Relaxed structures: Fd-3m YPt2(110) on Fm-3m Cu(110)

2 cells of YPt2(110) on 9 of Cu(110), with [001] along [1-1-4]; the film is strained by −0.8% and −0.8% in the plane and +0.9% along its normal. The learned potential PET-MAD placed the film on the substrate, for up to three pairs of terminations. DFT then relaxed up to 6 Å on each side of the interface, with the rest of the substrate held and the rest of the film rigid, and the same atoms of each slab alone.

The interface (90 Cu, 40 Pt and 20 Y atoms), relaxed in r2SCAN+rVV10:
150
Lattice="2.5239 7.1388 0 -10.0957 3.5694 0 0 0 38.4" pbc="T T F"
Cu -3.782 1.783 6.974
Cu -1.258 1.783 6.974
Cu -8.83 5.352 6.974
Cu -6.306 5.352 6.974
Cu -3.782 5.352 6.974
Cu -1.258 5.352 6.974
Cu 1.266 5.352 6.974
Cu -6.306 8.921 6.974
Cu -3.782 8.921 6.974
Cu -10.092 3.568 8.109
Cu -7.568 3.568 8.109
Cu -5.044 3.568 8.109
Cu -2.52 3.568 8.109
Cu 0.004 3.568 8.109
Cu -7.568 7.137 8.109
Cu -5.044 7.137 8.109
Cu -2.52 7.137 8.109
Cu 0.004 7.137 8.109
Cu -3.781 1.785 9.406
Cu -1.257 1.785 9.406
Cu -8.829 5.354 9.406
Cu -6.305 5.354 9.406
Cu -3.781 5.354 9.406
Cu -1.257 5.354 9.406
Cu 1.267 5.354 9.406
Cu -6.305 8.924 9.406
Cu -3.781 8.924 9.406
Cu -10.094 3.569 10.641
Cu -7.57 3.569 10.641
Cu -5.046 3.569 10.641
Cu -2.523 3.569 10.641
Cu 0.001 3.569 10.641
Cu -7.57 7.139 10.641
Cu -5.046 7.139 10.641
Cu -2.523 7.139 10.641
Cu 0.001 7.139 10.641
Cu -3.786 1.785 11.88
Cu -1.262 1.785 11.88
Cu -8.834 5.354 11.88
Cu -6.31 5.354 11.88
Cu -3.786 5.354 11.88
Cu -1.262 5.354 11.88
Cu 1.262 5.354 11.88
Cu -6.31 8.924 11.88
Cu -3.786 8.923 11.88
Cu -7.582 3.557 13.147
Cu -5.055 3.56 13.126
Cu -2.518 3.565 13.143
Cu -5.058 7.143 13.143
Cu -2.52 7.148 13.127
Cu 0.006 7.15 13.147
Cu 0.008 3.566 13.154
Cu -7.584 7.142 13.153
Cu 2.522 7.138 13.154
Cu -3.79 5.355 14.34
Cu -3.781 1.811 14.403
Cu -1.243 1.811 14.427
Cu -8.826 5.345 14.43
Cu -6.335 5.352 14.381
Cu -1.245 5.357 14.383
Cu 1.246 5.362 14.429
Cu -6.337 8.895 14.427
Cu -3.798 8.896 14.403
Cu -5.11 3.571 15.613
Cu -2.474 7.138 15.616
Cu -7.631 3.475 15.66
Cu -2.508 3.605 15.67
Cu 0.016 3.562 15.702
Cu -7.601 7.145 15.701
Cu -5.076 7.104 15.672
Cu 2.518 7.136 15.671
Cu 0.047 7.229 15.662
Cu -3.794 5.353 16.747
Cu -6.485 5.281 16.83
Cu -1.105 5.426 16.837
Cu -3.841 1.929 16.915
Cu -3.745 8.785 16.914
Cu -1.3 1.936 17.036
Cu -8.886 5.346 16.963
Cu 1.297 5.357 16.963
Cu -6.288 8.767 17.042
Cu -7.439 3.298 18.107
Cu -5.026 3.824 18.104
Cu -2.57 6.886 18.103
Cu 2.51 7.137 18.112
Cu -0.158 7.413 18.108
Cu 0.016 3.539 18.349
Cu -2.38 4.138 18.271
Cu -5.216 6.555 18.276
Cu -7.611 7.161 18.349
Pt -3.503 2.333 19.473
Pt -8.49 4.982 19.484
Pt 0.885 5.721 19.482
Pt -4.103 8.373 19.468
Pt -3.801 5.349 20.196
Y -1.022 1.389 20.547
Y -6.583 9.31 20.546
Pt -1.294 4.341 20.663
Pt -6.309 6.356 20.666
Y -1.681 7.288 20.849
Y -5.925 3.412 20.853
Pt 1.247 3.568 20.976
Pt -3.266 3.276 22.095
Pt -8.101 4.903 22.137
Pt 0.494 5.799 22.136
Pt -4.337 7.427 22.093
Pt -0.025 0.009 23.362
Pt -2.535 0.951 23.424
Y -0.347 3.052 23.42
Y -7.272 7.654 23.422
Pt -5.101 9.741 23.421
Pt -5.074 1.797 23.489
Y -5.381 4.963 23.532
Y -2.232 5.745 23.531
Pt -3.172 3.121 24.801
Pt -8.22 4.905 24.801
Pt 0.617 5.797 24.801
Pt -4.431 7.582 24.801
Y -0.959 1.346 26.161
Y -6.007 3.131 26.161
Pt 1.245 3.567 26.163
Pt -1.279 4.46 26.159
Pt -3.803 5.351 26.163
Pt -6.326 6.245 26.159
Y -1.599 7.573 26.161
Y -6.646 9.358 26.161
Pt -3.166 3.13 27.534
Pt -8.214 4.915 27.534
Pt 0.611 5.79 27.532
Pt -4.437 7.574 27.532
Y -0.324 3.112 28.738
Y -5.372 4.896 28.738
Y -2.214 5.798 28.739
Y -7.262 7.583 28.739
Pt -2.53 0.895 28.826
Pt -7.578 2.68 28.826
Pt 2.513 7.127 28.825
Pt -2.535 8.912 28.825
Pt -3.27 2.85 30.52
Pt -8.318 4.635 30.52
Pt 0.706 6.066 30.514
Pt -4.342 7.85 30.514
Pt 1.255 3.57 31.138
Pt -1.275 4.446 31.139
Pt -3.793 5.354 31.138
Pt -6.323 6.23 31.139
Y -0.911 1.475 31.486
Y -5.959 3.259 31.486
Y -1.641 7.439 31.488
Y -6.689 9.224 31.488

The strained slab of Fd-3m YPt2(110) alone (40 Pt and 20 Y atoms), relaxed in r2SCAN+rVV10:
60
Lattice="2.5239 7.1388 0 -10.0957 3.5694 0 0 0 25.6" pbc="T T F"
Pt -3.308 2.778 6.83
Pt -8.356 4.563 6.83
Pt 0.721 6.142 6.829
Pt -4.327 7.927 6.829
Y -0.932 1.457 7.866
Y -5.98 3.242 7.867
Y -1.649 7.46 7.865
Y -6.697 9.245 7.864
Pt 1.237 3.563 8.042
Pt -1.286 4.46 8.041
Pt -3.811 5.348 8.042
Pt -6.333 6.245 8.041
Pt -3.153 3.177 9.413
Pt -8.2 4.961 9.413
Pt 0.59 5.736 9.413
Pt -4.458 7.521 9.412
Pt -0.053 0.041 10.706
Pt -5.101 1.826 10.706
Y -0.358 3.105 10.732
Y -5.406 4.89 10.732
Y -2.237 5.82 10.732
Y -7.285 7.605 10.732
Pt -0.075 8.011 10.708
Pt -5.123 9.796 10.709
Pt -3.178 3.119 12.076
Pt -8.225 4.903 12.076
Pt 0.612 5.795 12.076
Pt -4.436 7.58 12.076
Y -0.964 1.344 13.437
Y -6.012 3.128 13.437
Pt 1.24 3.564 13.438
Pt -1.284 4.458 13.434
Pt -3.808 5.349 13.438
Pt -6.332 6.243 13.434
Y -1.604 7.571 13.436
Y -6.652 9.355 13.436
Pt -3.171 3.128 14.809
Pt -8.219 4.913 14.809
Pt 0.606 5.787 14.808
Pt -4.442 7.572 14.808
Y -0.329 3.11 16.014
Y -5.377 4.894 16.014
Y -2.219 5.796 16.014
Y -7.267 7.581 16.014
Pt 2.508 7.125 16.1
Pt -0.011 8.032 16.101
Pt -2.54 8.909 16.1
Pt -5.059 9.817 16.101
Pt -3.275 2.848 17.795
Pt -8.323 4.633 17.795
Pt 0.701 6.064 17.79
Pt -4.347 7.848 17.79
Pt 1.25 3.568 18.413
Pt -1.28 4.444 18.414
Pt -3.798 5.352 18.413
Pt -6.328 6.228 18.414
Y -0.916 1.473 18.762
Y -5.964 3.257 18.762
Y -1.646 7.437 18.764
Y -6.694 9.222 18.764

The interface (90 Cu, 40 Pt and 20 Y atoms), relaxed in r2SCAN+rVV10:
150
Lattice="2.5239 7.1388 0 -10.0957 3.5694 0 0 0 38.4" pbc="T T F"
Cu -3.782 1.783 6.513
Cu -1.258 1.783 6.513
Cu -8.83 5.352 6.513
Cu -6.306 5.352 6.513
Cu -3.782 5.352 6.513
Cu -1.258 5.352 6.513
Cu 1.266 5.352 6.513
Cu -6.306 8.921 6.513
Cu -3.782 8.921 6.513
Cu -10.092 3.568 7.648
Cu -7.568 3.568 7.648
Cu -5.044 3.568 7.648
Cu -2.52 3.568 7.648
Cu 0.004 3.568 7.648
Cu -7.568 7.137 7.648
Cu -5.044 7.137 7.648
Cu -2.52 7.137 7.648
Cu 0.004 7.137 7.648
Cu -3.781 1.785 8.945
Cu -1.257 1.785 8.945
Cu -8.829 5.354 8.945
Cu -6.305 5.354 8.945
Cu -3.781 5.354 8.945
Cu -1.257 5.354 8.945
Cu 1.267 5.354 8.945
Cu -6.305 8.924 8.945
Cu -3.781 8.924 8.945
Cu -10.094 3.569 10.18
Cu -7.57 3.569 10.18
Cu -5.046 3.569 10.18
Cu -2.523 3.569 10.18
Cu 0.001 3.569 10.18
Cu -7.57 7.139 10.18
Cu -5.046 7.139 10.18
Cu -2.523 7.139 10.18
Cu 0.001 7.139 10.18
Cu -3.786 1.785 11.418
Cu -1.262 1.785 11.418
Cu -8.834 5.354 11.418
Cu -6.31 5.354 11.418
Cu -3.786 5.354 11.418
Cu -1.262 5.354 11.418
Cu 1.262 5.354 11.418
Cu -6.31 8.924 11.418
Cu -3.786 8.923 11.418
Cu -0.011 0.003 12.691
Cu -7.578 3.578 12.666
Cu -5.052 3.579 12.687
Cu -2.528 3.576 12.685
Cu 0.004 3.578 12.69
Cu -7.569 7.135 12.695
Cu -5.042 7.135 12.673
Cu -2.521 7.139 12.675
Cu 0.002 7.145 12.675
Cu -3.794 1.815 13.948
Cu -1.265 1.814 13.945
Cu -8.853 5.372 13.93
Cu -1.25 5.355 13.926
Cu -6.32 8.924 13.908
Cu -3.796 8.942 13.926
Cu -3.777 5.349 13.961
Cu 1.269 5.346 13.98
Cu -6.304 5.352 13.956
Cu -7.612 3.612 15.142
Cu -0.011 7.174 15.147
Cu -5.051 3.591 15.227
Cu -2.509 3.593 15.208
Cu 0.022 3.587 15.237
Cu -7.552 7.093 15.237
Cu -5.036 7.117 15.155
Cu -2.522 7.171 15.157
Cu 2.47 7.153 15.212
Cu -6.339 8.935 16.332
Cu -8.898 5.327 16.439
Cu -1.241 5.373 16.398
Cu -3.865 9.033 16.411
Cu -3.782 1.926 16.513
Cu -1.27 1.855 16.503
Cu -6.303 5.228 16.543
Cu -3.764 5.322 16.536
Cu 1.296 5.296 16.579
Cu -5.103 7.036 17.541
Cu 0.057 7.212 17.536
Cu -2.643 7.45 17.539
Cu -0.028 0.084 17.749
Cu -7.622 3.566 17.665
Cu -2.52 3.608 17.776
Cu -0.031 3.564 17.823
Cu -7.687 6.85 17.752
Cu -5.129 3.459 18.026
Pt -6.46 8.723 18.808
Pt -1.497 5.83 18.862
Pt -6.173 5.479 19.439
Y -3.276 1.561 19.83
Pt -3.686 4.527 19.927
Y 1.123 5.747 19.981
Pt -8.725 6.406 20.08
Y -4.008 7.646 20.058
Pt -1.18 3.545 20.17
Y -8.29 3.576 20.363
Pt -5.603 3.342 21.258
Pt -6.643 7.499 21.342
Pt -0.493 1.362 21.359
Pt -1.891 5.803 21.453
Pt 0.117 7.166 22.635
Pt -2.354 8.181 22.601
Y -2.751 3.144 22.729
Y -4.566 5.881 22.746
Pt -7.475 9.793 22.69
Y 0.404 4.115 22.776
Pt -4.901 9.043 22.756
Y -7.708 5.083 22.914
Pt -0.525 1.32 24.107
Pt -5.517 3.189 24.07
Pt -1.777 5.962 24.097
Pt -6.777 7.647 24.053
Y -3.325 1.424 25.436
Y -8.373 3.209 25.436
Pt -1.121 3.645 25.438
Pt -3.644 4.538 25.434
Pt -6.168 5.429 25.438
Y 1.084 5.866 25.436
Pt -8.692 6.323 25.434
Y -3.964 7.651 25.436
Pt -1.74 5.91 26.72
Pt -6.787 7.694 26.72
Pt -0.467 1.469 26.865
Pt -5.515 3.254 26.865
Y -2.713 3.152 28.105
Y 0.458 4.09 28.075
Y -7.761 4.937 28.105
Y -4.59 5.875 28.075
Pt 0.14 7.23 28.099
Pt -2.392 8.111 28.1
Pt -4.907 9.015 28.099
Pt -7.44 9.896 28.1
Pt -1.758 5.846 29.37
Pt -6.806 7.631 29.37
Pt -0.605 1.086 29.849
Pt -5.653 2.87 29.849
Pt -1.133 3.571 30.57
Pt -3.679 4.472 30.571
Pt -6.18 5.356 30.57
Pt -8.727 6.257 30.571
Y -3.299 1.497 30.947
Y -8.347 3.281 30.947
Y 1.017 5.67 30.979
Y -4.031 7.455 30.979
Pt -1.632 6.213 31.949
Pt -6.68 7.998 31.949

The strained slab of Fd-3m YPt2(110) alone (40 Pt and 20 Y atoms), relaxed in r2SCAN+rVV10:
60
Lattice="2.5239 7.1388 0 -10.0957 3.5694 0 0 0 26.88" pbc="T T F"
Pt -1.661 6.202 6.934
Pt -6.707 7.986 6.934
Y -3.328 1.481 8.013
Y -8.375 3.265 8.011
Y 1.002 5.694 7.955
Y -4.046 7.479 7.957
Pt -1.152 3.58 8.311
Pt -3.693 4.496 8.319
Pt -6.199 5.367 8.31
Pt -8.742 6.279 8.319
Pt -0.615 1.104 9.017
Pt -5.662 2.892 9.019
Pt -1.752 5.865 9.501
Pt -6.803 7.651 9.501
Y -2.743 3.213 10.814
Y 0.428 4.138 10.831
Y -7.792 4.997 10.813
Y -4.62 5.922 10.832
Pt 0.066 7.372 10.777
Pt -2.522 8.104 10.774
Pt -4.983 9.156 10.775
Pt -7.57 9.89 10.777
Pt -0.473 1.488 12.057
Pt -5.522 3.271 12.058
Pt -1.739 5.934 12.134
Pt -6.786 7.718 12.134
Y -3.33 1.469 13.482
Y -8.378 3.254 13.482
Pt -1.126 3.69 13.484
Pt -3.649 4.584 13.48
Pt -6.174 5.475 13.484
Y 1.079 5.912 13.481
Pt -8.697 6.369 13.48
Y -3.969 7.696 13.481
Pt -1.745 5.955 14.766
Pt -6.793 7.74 14.766
Pt -0.472 1.514 14.911
Pt -5.52 3.299 14.911
Y 0.453 4.135 16.121
Y -4.595 5.92 16.121
Pt 0.135 7.276 16.144
Pt -2.397 8.156 16.145
Pt -4.913 9.06 16.144
Pt -7.445 9.941 16.145
Y -2.718 3.197 16.151
Y -7.766 4.982 16.151
Pt -1.764 5.892 17.416
Pt -6.811 7.676 17.416
Pt -0.61 1.131 17.894
Pt -5.658 2.916 17.894
Pt -1.138 3.617 18.616
Pt -3.685 4.518 18.616
Pt -6.186 5.402 18.616
Pt -8.732 6.302 18.616
Y -3.304 1.542 18.992
Y -8.352 3.327 18.992
Y 1.012 5.716 19.024
Y -4.036 7.501 19.024
Pt -1.637 6.258 19.994
Pt -6.685 8.043 19.994

The interface (90 Cu, 40 Pt and 20 Y atoms), relaxed in r2SCAN+rVV10:
150
Lattice="2.5239 7.1388 0 -10.0957 3.5694 0 0 0 38.4" pbc="T T F"
Cu -3.782 1.783 6.698
Cu -1.258 1.783 6.698
Cu -8.83 5.352 6.698
Cu -6.306 5.352 6.698
Cu -3.782 5.352 6.698
Cu -1.258 5.352 6.698
Cu 1.266 5.352 6.698
Cu -6.306 8.921 6.698
Cu -3.782 8.921 6.698
Cu -10.092 3.568 7.833
Cu -7.568 3.568 7.833
Cu -5.044 3.568 7.833
Cu -2.52 3.568 7.833
Cu 0.004 3.568 7.833
Cu -7.568 7.137 7.833
Cu -5.044 7.137 7.833
Cu -2.52 7.137 7.833
Cu 0.004 7.137 7.833
Cu -3.781 1.785 9.13
Cu -1.257 1.785 9.13
Cu -8.829 5.354 9.13
Cu -6.305 5.354 9.13
Cu -3.781 5.354 9.13
Cu -1.257 5.354 9.13
Cu 1.267 5.354 9.13
Cu -6.305 8.924 9.13
Cu -3.781 8.924 9.13
Cu -10.094 3.569 10.365
Cu -7.57 3.569 10.365
Cu -5.046 3.569 10.365
Cu -2.523 3.569 10.365
Cu 0.001 3.569 10.365
Cu -7.57 7.139 10.365
Cu -5.046 7.139 10.365
Cu -2.523 7.139 10.365
Cu 0.001 7.139 10.365
Cu -3.786 1.785 11.604
Cu -1.262 1.785 11.604
Cu -8.834 5.354 11.604
Cu -6.31 5.354 11.604
Cu -3.786 5.354 11.604
Cu -1.262 5.354 11.604
Cu 1.262 5.354 11.604
Cu -6.31 8.924 11.604
Cu -3.786 8.923 11.604
Cu -7.575 7.147 12.849
Cu -7.575 3.571 12.866
Cu -5.048 3.566 12.868
Cu -2.517 3.569 12.867
Cu 0.004 3.57 12.891
Cu -5.049 7.139 12.85
Cu -2.525 7.129 12.851
Cu -0.008 7.138 12.891
Cu 2.512 7.138 12.866
Cu -3.788 1.784 14.129
Cu -1.266 1.784 14.142
Cu -6.314 5.346 14.116
Cu -3.79 5.337 14.117
Cu -8.84 5.353 14.125
Cu -6.314 8.94 14.115
Cu -3.788 8.93 14.118
Cu -1.252 5.341 14.159
Cu 1.242 5.365 14.157
Cu -5.053 7.139 15.324
Cu -2.537 7.118 15.306
Cu -7.57 7.157 15.301
Cu -0.022 0.008 15.361
Cu -7.574 3.57 15.384
Cu -5.054 3.567 15.389
Cu -2.514 3.558 15.364
Cu 0.021 3.574 15.462
Cu -0.035 7.13 15.463
Cu -3.849 1.762 16.639
Cu -8.787 5.37 16.633
Cu -1.27 1.78 16.655
Cu -6.316 5.339 16.658
Cu -3.777 5.285 16.657
Cu -3.793 8.94 16.663
Cu -6.33 8.992 16.652
Cu -1.225 5.258 16.777
Cu 1.206 5.441 16.772
Cu -5.059 7.139 17.722
Cu -2.544 7.053 17.674
Cu -7.567 7.223 17.666
Cu 0.014 0.14 17.793
Cu -2.556 3.414 17.796
Cu -7.577 3.54 17.887
Cu -5.058 3.613 17.896
Cu 0.165 3.453 18.128
Cu -0.184 7.23 18.13
Pt -1.273 1.768 19.464
Y -1.68 5.035 19.815
Y 1.664 5.629 19.81
Pt -3.78 2.628 19.898
Pt -8.877 4.437 19.92
Y -6.59 6.316 19.963
Y -3.545 7.885 19.985
Pt -6.326 3.535 20.14
Pt 0.46 3.2 20.91
Pt -0.475 7.458 20.919
Pt -4.292 4.913 21.082
Pt -5.823 9.289 21.09
Y -2.159 3.118 22.448
Pt -2.505 6.348 22.439
Pt -7.63 7.885 22.443
Y -0.393 0.381 22.461
Pt -0.023 5.318 22.507
Pt -5.077 7.092 22.456
Y -5.287 2.25 22.643
Y -7.361 4.826 22.64
Pt 0.576 3.048 23.77
Pt -4.351 4.931 23.829
Pt -0.603 7.588 23.775
Pt -5.761 9.27 23.831
Pt -1.274 1.75 25.16
Pt -3.798 2.64 25.164
Pt -6.322 3.534 25.16
Pt -8.846 4.425 25.164
Y -1.594 4.862 25.161
Y 1.569 5.774 25.162
Y -6.642 6.647 25.161
Y -3.479 7.558 25.162
Pt 0.618 3.087 26.523
Pt -4.43 4.872 26.523
Pt -0.64 7.548 26.523
Pt -5.688 9.333 26.523
Y -0.338 0.383 27.881
Y -5.386 2.167 27.881
Y -2.213 3.114 27.879
Y -7.261 4.899 27.879
Pt -0.024 5.314 27.87
Pt -2.542 6.222 27.869
Pt -5.072 7.098 27.87
Pt -7.59 8.006 27.869
Pt 0.611 3.057 29.165
Pt -4.437 4.842 29.165
Pt -0.631 7.575 29.17
Pt -5.678 9.359 29.17
Pt -1.276 1.757 30.516
Pt -3.804 2.64 30.514
Pt -6.324 3.542 30.516
Pt -8.852 4.425 30.514
Y -1.641 4.744 30.818
Y 1.607 5.905 30.826
Y -6.689 6.528 30.818
Y -3.44 7.689 30.826
Pt 0.727 3.415 31.762
Pt -4.321 5.2 31.762
Pt -0.763 7.235 31.768
Pt -5.811 9.02 31.768

The strained slab of Fd-3m YPt2(110) alone (40 Pt and 20 Y atoms), relaxed in r2SCAN+rVV10:
60
Lattice="2.5239 7.1388 0 -10.0957 3.5694 0 0 0 25.6" pbc="T T F"
Y -1.639 4.723 6.886
Y 1.616 5.901 6.886
Y -6.687 6.508 6.886
Y -3.432 7.686 6.886
Pt -1.267 1.711 7.122
Pt -3.773 2.656 7.122
Pt -6.315 3.496 7.122
Pt -8.821 4.44 7.122
Pt 0.676 3.327 7.863
Pt -4.373 5.112 7.863
Pt -0.753 7.317 7.865
Pt -5.801 9.101 7.864
Pt 0.225 5.399 9.495
Pt -2.407 5.987 9.495
Pt -4.823 7.184 9.496
Pt -7.455 7.772 9.495
Y -0.265 0.412 9.577
Y -5.313 2.197 9.577
Y -2.177 3.035 9.577
Y -7.224 4.82 9.577
Pt 0.595 3.077 10.778
Pt -4.453 4.862 10.778
Pt -0.662 7.562 10.778
Pt -5.709 9.347 10.778
Pt -1.281 1.746 12.165
Pt -3.805 2.637 12.169
Pt -6.329 3.53 12.165
Pt -8.853 4.421 12.169
Y -1.601 4.858 12.167
Y 1.562 5.77 12.167
Y -6.649 6.643 12.167
Y -3.486 7.555 12.167
Pt 0.611 3.083 13.529
Pt -4.437 4.868 13.529
Pt -0.648 7.545 13.529
Pt -5.696 9.329 13.529
Y -0.346 0.379 14.886
Y -5.394 2.164 14.886
Y -2.22 3.111 14.884
Y -7.268 4.895 14.884
Pt -0.031 5.31 14.875
Pt -2.549 6.218 14.874
Pt -5.079 7.095 14.875
Pt -7.597 8.002 14.874
Pt 0.604 3.053 16.171
Pt -4.444 4.838 16.171
Pt -0.638 7.571 16.176
Pt -5.686 9.355 16.176
Pt -1.284 1.754 17.521
Pt -3.811 2.636 17.52
Pt -6.331 3.538 17.521
Pt -8.859 4.421 17.52
Y -1.648 4.74 17.824
Y 1.6 5.901 17.832
Y -6.696 6.525 17.824
Y -3.448 7.686 17.832
Pt 0.72 3.411 18.768
Pt -4.328 5.196 18.768
Pt -0.77 7.231 18.774
Pt -5.818 9.016 18.774
